Relaxed point defects in YF3 (P-3c1)

Each is one defect in a periodic cell, named by the atoms that it adds and removes. Nearby atoms may have rearranged, and its site needn't be the most stable one. Unless it was free, the lattice is the bulk crystal's, which may come from another functional.

Cu in place of one Y atom (CuF54Y17, charge +1, atomic moments summing to 1 μB), loosely relaxed in r2SCAN:
72
Lattice="6.7654 0 -6.9504 -3.3827 5.859 -6.9504 3.3827 5.859 6.9504" pbc="T T T"
F 3.068 5.849 -12.12
F -1.113 5.901 -8.91
F 3.472 5.943 -8.949
Y 1.186 5.874 -8.703
Y 4.567 7.968 -8.667
Y 4.507 3.879 -8.629
F 5.841 2.112 -7.59
F 2.22 4.095 -7.594
F 2.545 7.97 -7.603
F 5.547 5.596 -7.534
F 5.356 9.947 -7.544
F 1.223 6.025 -6.493
F 4.323 3.638 -6.381
F 4.812 7.773 -6.393
F -1.354 5.529 -6.323
F 3.251 9.711 -5.748
F 6.748 3.989 -5.577
F 3.497 5.872 -5.444
Y 5.613 2.023 -5.262
Y 2.293 3.934 -5.271
Y 5.725 5.959 -5.268
Y 2.193 7.693 -5.287
F 0.118 3.645 -5.22
Y 5.424 9.764 -5.216
F -0.204 7.439 -4.975
F 6.863 7.986 -4.977
F 3.366 1.944 -4.808
Cu -1.096 5.928 -4.599
F 7.548 2.125 -3.994
F 4.769 4.178 -4
F -1.929 4.489 -4.005
F 1.406 5.626 -3.988
F 4.137 8.036 -4.012
F 1.42 10.266 -3.986
F 4.117 11.24 -3.934
F 5.918 6.385 -3.056
F 1.717 7.901 -3.051
F 5.176 1.833 -3.013
F 2.436 3.457 -3.025
F 8.63 7.936 -3.025
F -0.781 9.365 -3.045
F 5.956 9.531 -3.016
F -0.852 6.369 -2.903
F 6.762 3.977 -2.209
F 3.445 5.873 -2.203
F 0.035 4.015 -2.101
Y 1.13 9.776 -1.886
Y 4.451 3.782 -1.799
Y 7.831 5.936 -1.768
Y 4.595 7.811 -1.763
F 3.418 9.684 -1.83
Y 1.134 2.034 -1.745
Y 1.223 5.98 -1.725
F 6.764 7.812 -1.251
F 3.388 1.937 -1.236
F 0.032 7.881 -1.167
F 2.187 4.192 -0.652
F 5.453 5.516 -0.649
F 2.55 7.675 -0.606
F 1.264 2.039 0.462
F 0.969 6.14 0.548
F 7.707 6.164 0.505
F 4.841 7.774 0.517
F 1.063 9.654 0.475
F 4.202 3.372 0.696
F 3.389 5.702 1.215
Y 5.666 5.912 1.598
Y 2.194 3.757 1.66
Y 2.364 7.626 1.722
F 1.426 5.612 2.914
F 4.282 7.262 3.021
F 3.279 5.869 5.138
